Relaxed surfaces of MgTe2 (Pa-3)

Miller indices refer to the conventional cell with roughly a = 7.0 Å. A slab's termination, or an adsorbate's site, needn't be the most stable one. Unless it was free, the lattice is the bulk crystal's, which may come from another functional.

A (100) slab (8 Mg and 16 Te atoms), relaxed in r2SCAN+rVV10:
24
Lattice="7.0439 0 0 0 7.0439 0 0 0 26.48" pbc="T T F"
Te 2.731 0.907 7.04
Te 0.791 4.429 7.04
Mg 0.179 0.017 8.128
Mg 3.343 3.539 8.128
Te 6.236 2.767 8.584
Te 4.33 6.289 8.584
Te 2.7 2.668 10.738
Te 0.822 6.19 10.738
Mg 6.979 3.454 11.402
Mg 3.587 6.976 11.402
Te 6.259 0.752 12.304
Te 4.306 4.274 12.304
Te 2.737 0.752 14.176
Te 0.784 4.274 14.176
Mg 3.457 3.454 15.078
Mg 0.065 6.976 15.078
Te 6.221 2.668 15.742
Te 4.344 6.19 15.742
Te 2.714 2.767 17.896
Te 0.808 6.289 17.896
Mg 3.701 0.017 18.352
Mg 6.865 3.539 18.352
Te 6.253 0.907 19.44
Te 4.313 4.429 19.44

A (210) slab (16 Mg and 32 Te atoms), relaxed in r2SCAN+rVV10:
48
Lattice="7.0439 0 0 0 15.7506 0 0 0 27.6334" pbc="T T F"
Te 4.483 1.923 7.151
Te 2.725 4.048 7.645
Te 2.414 8.049 7.828
Mg 0.23 2.618 7.932
Te 0.893 15.659 7.933
Mg 3.51 0.174 9.218
Mg 0.119 7.784 9.398
Te 4.242 7.513 9.853
Te 6.274 15.305 10.128
Te 4.375 11.543 10.166
Te 6.201 3.626 10.318
Mg 3.472 4.732 10.408
Mg 6.927 12.623 10.985
Te 2.717 13.608 10.958
Te 2.678 2.001 11.206
Te 0.784 5.694 11.153
Te 0.824 9.865 11.167
Mg 3.644 9.507 12.072
Mg 7.018 1.517 12.263
Te 4.288 1.204 13.301
Te 6.272 9.134 13.32
Te 4.294 5.214 13.355
Te 6.223 13.086 13.684
Mg 3.441 14.159 13.737
Mg 6.963 6.317 13.896
Te 2.701 7.39 13.949
Te 0.766 3.521 14.332
Te 2.75 11.342 14.314
Te 0.772 15.261 14.278
Mg 3.496 3.208 15.37
Mg 0.122 10.969 15.562
Te 6.199 2.724 16.427
Te 4.346 10.611 16.467
Te 4.306 14.782 16.481
Mg 3.405 7.853 16.649
Te 6.239 6.868 16.675
Mg 6.994 15.744 17.225
Te 2.679 1.1 17.315
Te 2.752 5.171 17.505
Te 0.854 8.932 17.468
Te 0.72 12.963 17.78
Mg 3.641 12.692 18.235
Mg 7.032 4.551 18.415
Mg 3.752 2.107 19.702
Te 4.415 4.817 19.7
Te 5.935 12.426 19.806
Te 6.247 0.677 19.989
Te 0.961 2.803 20.483

A (201) slab (16 Mg and 32 Te atoms), relaxed in r2SCAN+rVV10 with the first 17 atoms held:
48
Lattice="7.0439 0 0 0 15.7506 0 0 0 26.7713" pbc="T T F"
Te 0.797 1.219 11.172
Te 4.319 14.532 11.736
Te 2.725 10.52 11.885
Mg 3.522 1.575 12.242
Mg 0 9.45 12.242
Te 4.319 8.381 12.598
Te 2.725 4.369 12.747
Te 6.247 1.932 13.311
Te 0.797 13.67 13.46
Mg 0 4.725 13.817
Mg 3.522 12.601 13.817
Te 6.247 11.531 14.173
Te 0.797 7.519 14.322
Te 4.319 5.082 14.886
Te 2.725 1.069 15.035
Mg 0 0 15.392
Mg 3.522 7.875 15.392
Te 0.893 1.125 7.161
Te 6.177 14.802 7.738
Te 0.817 10.978 7.831
Mg 3.479 0.122 8.055
Te 3.949 8.165 8.117
Mg 6.524 8.675 8.449
Te 2.791 4.353 8.574
Mg 0.268 3.106 9.185
Mg 3.426 10.685 9.166
Te 4.408 2.309 9.485
Te 2.721 13.659 9.631
Te 6.229 11.414 10.054
Mg 3.649 6.402 10.438
Te 0.883 7.355 10.411
Mg 6.967 14.249 10.522
Te 6.265 5.225 10.944
Te 4.374 14.705 15.638
Te 2.7 10.707 16.001
Te 6.235 8.305 16.449
Te 0.748 3.985 16.512
Mg 6.84 11.096 16.883
Mg 3.382 3.304 17.043
Te 0.738 13.64 17.585
Mg 0.1 6.154 18.045
Te 6.959 1.596 18.103
Te 4.258 11.444 18.169
Te 2.782 7.286 18.273
Mg 3.53 14.331 18.272
Te 4.515 5.207 18.93
Te 2.545 1.289 19.044
Te 6.175 14.758 19.532

A (302) slab (24 Mg and 48 Te atoms), relaxed in r2SCAN+rVV10:
72
Lattice="7.0439 0 0 0 25.3971 0 0 0 26.0418" pbc="T T F"
Te 0.918 19.617 7.809
Te 6.722 23.665 7.78
Te 2.757 1.075 7.878
Te 2.52 7.026 7.942
Te 0.795 13.198 8.08
Te 4.306 4.914 8.236
Te 4.465 10.782 8.239
Te 6.184 17.506 8.155
Mg 4.154 24.152 8.186
Mg 3.458 18.497 8.594
Mg 7 5.907 8.737
Mg 0.168 0.616 9.23
Te 0.031 10.434 9.191
Mg 3.475 13.268 9.389
Mg 7.031 21.623 9.789
Te 2.649 16.143 9.914
Te 2.715 22.589 9.926
Te 0.827 3.525 9.973
Te 4.387 1.263 10.136
Mg 3.638 8.641 10.079
Te 6.216 14.032 10.16
Te 4.43 20.471 10.32
Te 6.277 7.878 10.507
Mg 6.929 16.769 10.876
Mg 3.603 4.065 10.956
Te 0.761 19.415 11.782
Te 0.873 0.081 11.918
Mg 6.774 11.738 11.949
Te 2.689 6.67 12.004
Te 2.504 12.717 11.96
Mg 3.614 24.404 12.048
Te 4.22 16.758 12.114
Te 6.286 4.135 12.165
Te 6.319 23.26 12.282
Te 4.132 10.523 12.374
Mg 3.493 19.504 12.937
Mg 7.015 6.87 13.105
Te 0.61 15.851 13.668
Te 2.797 3.114 13.759
Te 0.698 9.616 13.928
Te 2.764 22.239 13.877
Mg 0.092 1.97 13.994
Te 6.211 19.703 14.038
Te 4.395 0.896 14.123
Te 6.025 13.657 14.082
Mg 3.252 14.636 14.093
Te 4.283 6.959 14.26
Mg 0.081 22.308 15.086
Mg 3.407 9.605 15.166
Te 2.755 18.496 15.534
Te 0.908 5.903 15.721
Te 2.694 12.342 15.882
Te 0.865 25.111 15.906
Mg 0.116 17.733 15.963
Te 6.237 3.785 16.116
Te 6.171 10.231 16.127
Te 4.349 22.849 16.069
Mg 3.509 4.751 16.253
Mg 6.997 13.106 16.652
Mg 3.69 0.361 16.812
Te 3.553 15.94 16.851
Mg 3.478 20.467 17.305
Mg 6.98 7.877 17.448
Te 0.943 15.592 17.803
Te 0.784 21.46 17.806
Mg 0.632 2.222 17.856
Te 2.662 8.868 17.887
Te 4.317 13.176 17.962
Te 6.042 19.348 18.1
Te 4.439 6.757 18.233
Te 6.279 25.299 18.163
Te 3.2 2.709 18.262
